Relaxed structures from a DFT study of gaseous IrBr2; name: iridium dibromide

They can include metastable forms and fragments. An ion may have rearranged or come apart. Learned potentials proposed many of the starting structures.

The neutral form of IrBr2 (2 Br and 1 Ir atoms, quartet), relaxed in ωB97X-D3(BJ):
3
pbc="F F F"
Ir 0 0 0
Br -1.173 -1.935 -0.497
Br 1.173 1.935 0.497

The cation of IrBr2 (2 Br and 1 Ir atoms, charge +1, quintet), relaxed in ωB97X-D3(BJ):
3
pbc="F F F"
Ir -0.191 0.163 -0.161
Br -1.062 -1.935 -0.428
Br 1.253 1.771 0.589

The anion of IrBr2 (2 Br and 1 Ir atoms, charge -1, triplet), relaxed in ωB97X-D3(BJ):
3
pbc="F F F"
Ir 0 0 -0.001
Br -1.231 -2.007 -0.483
Br 1.231 2.006 0.483
